Relaxed structures from a DFT study of Y in place of Hf paired with a vacancy of O at the 180° domain wall on (010) in polar orthorhombic (Pca21) HfO2

They can include metastable forms and reference structures, such as a clean host or a free molecule. Learned potentials proposed many of the starting structures, and made any amorphous part.

The defect with the wall at one place (Hf71O143Y, charge +1), relaxed in r2SCAN+rVV10:
215
Lattice="5.0433 5.2312 0 -5.0433 5.2312 0 -0.0006 0.0002 45.3435" pbc="T T T"
O -1.321 1.548 0.005
O 1.216 3.772 0.011
O -1.305 4.079 0.014
O 3.739 4.079 0.014
O -3.843 6.303 0.007
O 1.2 6.303 0.007
O -1.321 6.779 0.005
O 1.216 9.003 0.011
Hf 0.02 2.529 1.21
Hf -2.5 5.325 1.211
Hf 2.543 5.325 1.211
Hf 0.02 7.76 1.21
O 1.749 1.897 2.237
O -0.773 5.959 2.238
O 4.27 5.959 2.238
O 1.749 7.128 2.237
O -0.833 3.372 2.84
O -3.355 4.484 2.84
O 1.688 4.484 2.84
O -0.833 8.603 2.84
Hf -2.572 2.773 3.874
Hf 2.471 2.773 3.874
Hf -0.051 5.083 3.874
Hf -0.051 10.315 3.874
O -1.304 1.414 4.871
O -3.825 6.443 4.871
O 1.218 6.443 4.871
O -1.304 6.645 4.871
O 1.231 3.834 5.251
O -1.291 4.023 5.251
O 3.753 4.023 5.251
O 1.231 9.065 5.251
Hf -0.036 2.457 6.211
Hf -2.558 5.401 6.211
Hf 2.486 5.401 6.211
Hf -0.036 7.688 6.211
O 1.788 1.928 7.213
O -0.733 5.931 7.212
O 4.31 5.93 7.212
O 1.789 7.16 7.212
O -0.725 3.309 7.931
O -3.247 4.551 7.931
O 1.796 4.551 7.931
O -0.725 8.54 7.931
Hf -2.556 2.793 8.887
Hf 2.488 2.792 8.887
Hf -0.034 5.067 8.887
Hf -0.033 10.299 8.888
O -1.302 1.395 9.874
O -3.824 6.466 9.877
O 1.219 6.467 9.874
O -1.302 6.626 9.874
O 1.238 3.847 10.282
O -1.284 4.012 10.283
O 3.759 4.014 10.284
O 1.238 9.079 10.284
Hf -0.033 2.454 11.212
Hf -2.553 5.407 11.214
Hf 2.487 5.408 11.211
Hf -0.034 7.684 11.213
O 1.796 1.928 12.226
O -0.72 5.929 12.219
O 4.313 5.936 12.227
O 1.798 7.162 12.224
O 1.818 4.558 12.946
O -0.705 8.536 12.949
O -0.703 3.304 12.95
O -3.223 4.555 12.95
Hf -2.532 2.79 13.89
Hf 2.502 2.796 13.892
Hf -0.016 5.067 13.892
Hf -0.019 10.299 13.887
O -1.281 1.4 14.914
O -3.82 6.461 14.891
O 1.235 6.465 14.892
O -1.294 6.625 14.88
O 1.253 3.84 15.287
O -1.261 4.016 15.304
O 3.781 4.03 15.3
O 1.259 9.075 15.29
Hf -0.017 2.461 16.23
Hf -2.551 5.398 16.207
Hf 2.499 5.416 16.232
Hf -0.014 7.696 16.209
O 1.796 1.903 17.232
O -0.754 5.954 17.225
O 4.269 5.979 17.344
O 1.787 7.16 17.262
O 1.791 4.533 17.913
O -0.683 8.557 17.931
O -0.689 3.289 17.983
O -3.195 4.524 17.966
Hf -2.491 2.775 18.935
Hf 2.563 2.785 18.855
Hf -0.027 5.105 18.855
Hf 0.05 10.299 18.931
O 1.267 6.43 19.865
O -3.775 6.488 19.907
O -1.247 6.694 19.93
O 1.283 3.854 20.215
O -1.244 1.417 20.296
O -1.238 4.089 20.268
O 3.786 4.097 20.266
O 1.277 9.03 20.296
Hf 2.367 5.33 21.197
Hf 0.085 2.636 21.263
Hf -2.531 5.393 21.282
Hf -0.001 7.691 21.313
O -0.768 5.939 22.281
O 1.776 7.008 22.314
O 1.528 1.705 22.409
O 1.636 4.394 22.842
O -0.923 8.665 22.798
O -3.194 4.387 22.88
O -0.778 3.156 22.963
Hf -2.574 2.741 24.02
Hf 2.465 2.764 24.035
Hf -0.06 5.055 24.005
Y 0.051 10.321 24.019
O 1.236 6.392 24.949
O -1.246 6.634 24.913
O -1.301 1.427 24.995
O -3.723 6.496 25.084
O 1.187 3.826 25.299
O -1.315 4.031 25.307
O 3.683 3.942 25.366
O 1.235 9.023 25.361
Hf -0.042 2.461 26.376
Hf -2.549 5.371 26.398
Hf 2.479 5.366 26.357
Hf -0.058 7.693 26.363
O -0.827 5.983 27.374
O 4.213 5.967 27.375
O 1.688 7.084 27.377
O 1.662 1.843 27.458
O -0.817 3.357 27.966
O -3.318 4.493 27.993
O 1.715 4.486 27.964
O -0.783 8.566 27.996
Hf -2.527 2.698 29.027
Hf 2.538 2.707 29.047
Hf 0.01 5.136 29.033
Hf 0.011 10.383 29.037
O -1.288 1.471 30.189
O 1.173 3.686 30.218
O -1.344 4.159 30.22
O 3.701 4.174 30.229
O -3.818 6.378 30.238
O 1.235 6.375 30.196
O -1.287 6.691 30.205
O 1.174 8.912 30.226
Hf -0.144 2.698 31.456
Hf -2.664 5.129 31.464
Hf 2.369 5.141 31.465
Hf -0.149 7.939 31.464
O -1.863 3.337 32.459
O 3.173 3.341 32.458
O 0.655 4.495 32.459
O 0.66 9.723 32.468
O 0.752 1.842 33.046
O -1.764 6 33.039
O 3.282 6 33.036
O 0.762 7.064 33.031
Hf -0.051 0.15 34.121
Hf -0.052 5.378 34.119
Hf -2.576 7.691 34.12
Hf 2.47 7.692 34.118
O 1.188 3.813 35.088
O -1.334 4.028 35.087
O 3.709 4.028 35.086
O 1.189 9.042 35.089
O -1.323 1.401 35.461
O -3.844 6.44 35.465
O 1.198 6.439 35.459
O -1.322 6.632 35.461
Hf -0.067 2.777 36.459
Hf -2.588 5.064 36.459
Hf 2.454 5.065 36.458
Hf -0.068 8.008 36.458
O -1.883 3.308 37.435
O 3.159 3.308 37.434
O 0.637 4.535 37.434
O 0.638 9.765 37.435
O 0.643 1.916 38.139
O -1.878 5.927 38.138
O 3.165 5.927 38.138
O 0.644 7.147 38.137
Hf -0.063 0.161 39.132
Hf -0.063 5.393 39.132
Hf -2.585 7.682 39.132
Hf 2.458 7.682 39.132
O 1.195 3.826 40.11
O -1.326 4.019 40.111
O 3.717 4.019 40.11
O 1.195 9.057 40.11
O -1.324 1.411 40.486
O -3.846 6.433 40.486
O 1.197 6.433 40.486
O -1.324 6.643 40.486
Hf -0.05 2.767 41.47
Hf -2.572 5.079 41.471
Hf 2.472 5.079 41.471
Hf -0.05 7.998 41.47
O -1.776 3.377 42.526
O -4.298 4.469 42.526
O 0.745 4.469 42.526
O -1.776 8.608 42.526
O 0.666 1.889 43.117
O -1.856 5.957 43.117
O 3.187 5.957 43.117
O 0.666 7.12 43.117
Hf 2.388 2.526 44.131
Hf -0.132 5.322 44.132
Hf 4.911 5.322 44.132
Hf 2.388 7.758 44.131
